Relaxed structures: I-4 BPO4(100) on I-42d CuInS2(110)

3 cells of BPO4(100) on 2 of CuInS2(110), with [011] along [1-10]; the film is strained by +4.9% and −4.2% in the plane and +0.6% along its normal. The learned potential PET-MAD placed the film on the substrate, for up to three pairs of terminations. DFT then relaxed up to 6 Å on each side of the interface, with the rest of the substrate held and the rest of the film rigid, and the same atoms of each slab alone.

The interface (27 B, 24 Cu, 24 In, 108 O, 27 P and 48 S atoms), relaxed in r2SCAN+rVV10:
258
Lattice="4.4591 6.3681 0 -9.0945 6.3681 0 0 0 57.6" pbc="T T F"
S 1.046 3.769 6.996
S -1.272 10.137 6.996
S -1.075 0.843 7.12
S -3.393 7.211 7.12
In -5.427 5.997 7.728
In 1.35 5.997 7.728
Cu -0.854 2.984 7.796
Cu -3.172 9.352 7.796
Cu -4.719 3.312 8.978
Cu 2.058 3.312 8.978
S -2.435 3.916 9.065
In -9.027 6.399 9.145
In -2.251 6.399 9.145
S -4.753 10.284 9.065
S -6.765 7.344 9.285
S 0.012 7.344 9.285
S -5.639 4.064 10.97
S 1.138 4.064 10.97
In -1.183 3.179 11.08
Cu -5.688 6.367 11.08
Cu 1.089 6.367 11.08
In -3.501 9.547 11.08
S -3.504 7.072 11.205
S 3.273 7.072 11.205
S -6.908 7.072 12.917
S -0.131 7.072 12.917
Cu 0 0 13.029
In -4.547 3.184 13.029
In 2.229 3.184 13.029
Cu -2.318 6.368 13.029
S -2.231 4.072 13.142
S -4.549 10.441 13.142
S -1.072 0.888 14.86
S -3.39 7.256 14.86
Cu -1.159 3.184 14.973
In -5.706 6.368 14.973
In 1.071 6.368 14.973
Cu -3.477 9.552 14.973
S 1.028 3.888 15.086
S -1.29 10.256 15.086
S -2.36 3.888 16.804
S -4.678 10.256 16.804
In 0 0 16.916
Cu -4.547 3.184 16.916
Cu 2.23 3.184 16.916
In -2.318 6.368 16.916
S -6.778 7.256 17.029
S -0.001 7.257 17.029
S -5.619 4.072 18.747
S 1.157 4.073 18.747
In -1.159 3.184 18.86
Cu -5.706 6.368 18.86
Cu 1.071 6.368 18.86
In -3.477 9.552 18.86
S -3.519 7.072 18.973
S 3.257 7.072 18.973
S -6.908 7.072 20.691
S -0.131 7.072 20.691
Cu 0 0 20.803
In -4.547 3.184 20.803
In 2.23 3.184 20.803
Cu -2.318 6.368 20.803
S -2.231 4.072 20.916
S -4.549 10.441 20.916
S -1.072 0.888 22.634
S -3.39 7.256 22.634
Cu -1.159 3.184 22.747
In -5.706 6.368 22.747
In 1.071 6.368 22.747
Cu -3.477 9.552 22.747
S 1.028 3.888 22.86
S -1.29 10.256 22.86
S -2.431 3.906 24.5
S -4.652 10.219 24.567
In -2.355 6.377 24.705
Cu -6.834 9.514 24.674
In -4.627 12.689 24.666
S -0.03 7.252 24.82
Cu -0.156 9.564 24.762
S -6.768 7.211 24.857
In -1.087 3.19 26.439
S 1.19 4.099 26.481
S 3.167 7.101 26.645
S -5.605 4.068 26.657
In -3.468 9.545 26.666
Cu 0.917 6.399 26.764
S -3.607 7.068 26.758
Cu -5.871 6.382 26.876
Cu -1.92 6.258 27.945
Cu -8.801 6.309 27.977
In 0.299 9.233 28.311
In -6.833 9.304 28.378
S -2.058 4.08 28.5
S -4.72 10.521 28.527
S -0.007 6.92 28.784
S -6.899 6.959 28.845
O 1.171 3.486 30.627
O -3.711 3.222 30.807
O -3.273 9.694 31.036
O -0.76 4.992 31.341
O -5.357 5.041 31.395
O -5.306 11.327 31.419
P 0.599 4.295 31.699
P -4.077 4.228 31.792
P -3.965 10.62 31.9
O -3.004 5.369 32.12
B -1.673 5.635 32.115
O 1.56 5.477 32.19
B -6.194 5.74 32.208
B 2.907 5.673 32.166
O -7.521 5.505 32.367
O 0.163 3.602 33.028
O -1.179 6.601 32.988
O -5.591 6.685 33.031
O 3.414 6.666 32.995
O -4.457 3.686 33.2
O -4.51 10.035 33.248
O -2.759 2.003 33.535
O -2.834 8.342 33.572
O -7.294 8.365 33.561
P -1.612 1.191 34.132
B -3.866 2.778 34.132
B 0.692 2.798 34.084
P -1.693 7.512 34.136
P -6.17 7.549 34.183
B -3.907 9.146 34.181
O -0.421 1.993 34.649
O -0.476 8.268 34.659
O -4.985 8.31 34.763
O 1.246 3.57 35.213
O -3.277 3.508 35.264
O -6.771 6.709 35.311
O -2.257 6.701 35.305
O 2.291 6.73 35.294
O -3.291 9.886 35.285
O -5.049 5.159 35.78
O -0.537 5.161 35.781
O -5.104 11.526 35.781
P -3.883 4.36 36.377
P 0.635 4.362 36.368
B -6.148 5.929 36.385
B -1.632 5.931 36.383
B 2.893 5.935 36.377
P -3.936 10.728 36.38
O -7.239 5.153 36.999
O -2.721 5.153 36.999
O 1.797 5.153 36.999
O -5.54 6.736 37.434
O -1.022 6.736 37.434
O 3.496 6.736 37.434
O -4.495 3.537 37.505
O 0.022 3.537 37.505
O -4.554 9.905 37.505
O -2.774 1.981 37.954
O -7.35 8.35 37.954
O -2.832 8.35 37.954
P -1.6 1.192 38.553
B -3.868 2.752 38.558
B 0.649 2.752 38.558
P -6.177 7.56 38.553
P -1.659 7.56 38.553
B -3.927 9.12 38.558
O -0.433 1.969 39.167
O -5.009 8.337 39.167
O -0.491 8.337 39.167
O -3.251 3.552 39.602
O 1.267 3.552 39.602
O -3.31 9.92 39.602
O -6.784 6.721 39.673
O -2.266 6.721 39.673
O 2.252 6.721 39.673
O -5.062 5.165 40.122
O -0.544 5.165 40.122
O -5.121 11.534 40.122
P -3.889 4.376 40.72
P 0.629 4.376 40.72
B -6.157 5.936 40.725
B -1.639 5.936 40.725
B 2.879 5.936 40.725
P -3.947 10.744 40.72
O -7.239 5.153 41.335
O -2.721 5.153 41.335
O 1.797 5.153 41.335
O -4.495 3.537 41.841
O 0.022 3.537 41.841
O -5.54 6.736 41.769
O -1.022 6.736 41.769
O 3.496 6.736 41.769
O -4.554 9.905 41.841
O -2.774 1.981 42.29
O -7.35 8.35 42.29
O -2.832 8.35 42.29
P -1.6 1.192 42.888
B -3.868 2.752 42.893
B 0.649 2.752 42.893
P -6.177 7.56 42.888
P -1.659 7.56 42.888
B -3.927 9.12 42.893
O -0.433 1.969 43.502
O -5.009 8.337 43.502
O -0.491 8.337 43.502
O -3.251 3.552 43.937
O 1.267 3.552 43.937
O -3.31 9.92 43.937
O -6.784 6.721 44.008
O -2.266 6.721 44.008
O 2.252 6.721 44.008
O -5.062 5.165 44.458
O -0.544 5.165 44.458
O -5.121 11.534 44.458
P -3.894 4.364 45.069
P 0.623 4.364 45.069
B -6.165 5.938 45.067
B -1.647 5.938 45.067
B 2.871 5.938 45.067
P -3.953 10.732 45.069
O -7.25 5.162 45.678
O -2.732 5.162 45.678
O 1.786 5.162 45.678
O -5.57 6.75 46.128
O -1.053 6.75 46.128
O 3.465 6.75 46.128
O -4.495 3.517 46.191
O 0.023 3.517 46.191
O -4.554 9.885 46.191
O -2.79 1.963 46.772
O -7.367 8.331 46.772
O -2.849 8.331 46.772
P -1.591 1.178 47.29
B -3.891 2.794 47.322
B 0.627 2.794 47.322
P -6.167 7.546 47.29
P -1.649 7.546 47.29
B -3.949 9.162 47.322
O -0.456 1.988 47.905
O -5.032 8.356 47.905
O -0.514 8.356 47.905
O -3.345 3.675 48.306
O 1.173 3.675 48.306
O -3.404 10.043 48.306
O -6.718 6.625 48.416
O -2.2 6.625 48.416
O 2.318 6.625 48.416
O -4.853 5.425 49.218
O -0.336 5.425 49.218
O -4.912 11.793 49.218
B -6.185 5.669 49.27
B -1.667 5.669 49.27
B 2.851 5.669 49.27
P -3.853 4.241 49.674
P 0.665 4.241 49.674
P -3.912 10.609 49.674
O -7.067 5.038 50.105
O -2.549 5.038 50.105
O 1.969 5.038 50.105
O -4.405 3.332 50.656
O 0.112 3.332 50.656
O -4.464 9.7 50.656

The strained slab of I-4 BPO4(100) alone (27 B, 108 O and 27 P atoms), relaxed in r2SCAN+rVV10:
162
Lattice="4.4591 6.3681 0 -9.0945 6.3681 0 0 0 33.6" pbc="T T F"
O -3.38 3.325 6.866
O 1.138 3.325 6.865
O -3.439 9.693 6.866
O -5.257 4.981 7.457
O -0.739 4.98 7.458
O -5.316 11.348 7.458
P -3.933 4.21 7.865
P 0.585 4.21 7.865
P -3.992 10.578 7.865
O -7.471 5.403 8.339
O -2.953 5.402 8.34
O 1.565 5.402 8.339
B -6.136 5.631 8.271
B -1.617 5.631 8.271
B 2.9 5.631 8.271
O -5.61 6.611 9.108
O -1.092 6.61 9.109
O 3.426 6.61 9.109
O -4.412 3.608 9.228
O 0.105 3.608 9.228
O -4.472 9.976 9.228
O -2.742 1.949 9.646
O -7.318 8.317 9.645
O -2.801 8.318 9.646
P -1.602 1.136 10.247
B -3.84 2.752 10.215
B 0.678 2.752 10.215
P -6.179 7.504 10.246
P -1.661 7.504 10.247
B -3.899 9.12 10.215
O -0.409 1.918 10.786
O -4.986 8.287 10.786
O -0.467 8.287 10.787
O -3.25 3.502 11.335
O 1.268 3.502 11.335
O -3.309 9.87 11.335
O -6.758 6.681 11.399
O -2.24 6.68 11.4
O 2.279 6.68 11.4
O -5.043 5.124 11.87
O -0.525 5.124 11.869
O -5.101 11.492 11.869
P -3.872 4.326 12.462
P 0.646 4.326 12.462
B -6.138 5.897 12.473
B -1.62 5.896 12.473
B 2.898 5.896 12.473
P -3.93 10.694 12.462
O -7.23 5.119 13.089
O -2.712 5.119 13.089
O 1.805 5.119 13.089
O -5.531 6.702 13.524
O -1.013 6.702 13.524
O 3.505 6.702 13.524
O -4.487 3.503 13.595
O 0.031 3.503 13.595
O -4.546 9.871 13.595
O -2.765 1.948 14.044
O -7.342 8.316 14.044
O -2.824 8.316 14.044
P -1.592 1.158 14.642
B -3.86 2.718 14.647
B 0.658 2.718 14.647
P -6.169 7.526 14.642
P -1.651 7.526 14.642
B -3.919 9.086 14.647
O -0.424 1.935 15.257
O -5.001 8.303 15.257
O -0.483 8.303 15.257
O -3.243 3.518 15.691
O 1.275 3.518 15.691
O -3.302 9.886 15.691
O -6.775 6.687 15.763
O -2.257 6.687 15.763
O 2.26 6.687 15.763
O -5.053 5.132 16.212
O -0.536 5.132 16.212
O -5.112 11.5 16.212
P -3.88 4.342 16.81
P 0.638 4.342 16.81
B -6.148 5.902 16.815
B -1.63 5.902 16.815
B 2.887 5.902 16.815
P -3.939 10.71 16.81
O -7.23 5.119 17.424
O -2.712 5.119 17.424
O 1.805 5.119 17.424
O -4.487 3.503 17.93
O 0.031 3.503 17.93
O -5.531 6.702 17.859
O -1.013 6.702 17.859
O 3.505 6.702 17.859
O -4.546 9.871 17.93
O -2.765 1.948 18.38
O -7.342 8.316 18.38
O -2.824 8.316 18.38
P -1.592 1.158 18.978
B -3.86 2.718 18.983
B 0.658 2.718 18.983
P -6.169 7.526 18.978
P -1.651 7.526 18.978
B -3.919 9.086 18.983
O -0.424 1.935 19.592
O -5.001 8.303 19.592
O -0.483 8.303 19.592
O -3.243 3.518 20.027
O 1.275 3.518 20.027
O -3.302 9.886 20.027
O -6.775 6.687 20.098
O -2.257 6.687 20.098
O 2.26 6.687 20.098
O -5.053 5.132 20.547
O -0.536 5.132 20.547
O -5.112 11.5 20.547
P -3.886 4.33 21.158
P 0.632 4.33 21.158
B -6.157 5.904 21.157
B -1.639 5.904 21.157
B 2.879 5.904 21.157
P -3.945 10.698 21.158
O -7.241 5.129 21.768
O -2.724 5.129 21.768
O 1.794 5.129 21.768
O -5.562 6.716 22.218
O -1.044 6.716 22.218
O 3.474 6.716 22.218
O -4.487 3.483 22.28
O 0.031 3.483 22.28
O -4.545 9.851 22.28
O -7.359 8.297 22.861
O -2.841 8.297 22.861
O 1.677 8.297 22.861
P -1.582 1.144 23.38
B -3.882 2.76 23.412
B 0.636 2.76 23.412
P -6.159 7.512 23.38
P -1.641 7.512 23.38
B -3.941 9.128 23.412
O -0.447 1.954 23.995
O -5.024 8.322 23.995
O -0.506 8.322 23.995
O -3.337 3.641 24.395
O 1.181 3.641 24.395
O -3.395 10.009 24.395
O -6.709 6.591 24.506
O -2.191 6.591 24.506
O 2.326 6.591 24.506
O -4.845 5.391 25.308
O -0.327 5.391 25.308
O -4.904 11.759 25.308
B -6.176 5.635 25.36
B -1.659 5.635 25.36
B 2.859 5.635 25.36
P -3.845 4.207 25.764
P 0.673 4.207 25.764
P -3.903 10.575 25.764
O -7.058 5.004 26.194
O -2.54 5.004 26.194
O 1.977 5.004 26.194
O -4.397 3.298 26.745
O 0.121 3.298 26.745
O -4.456 9.666 26.745
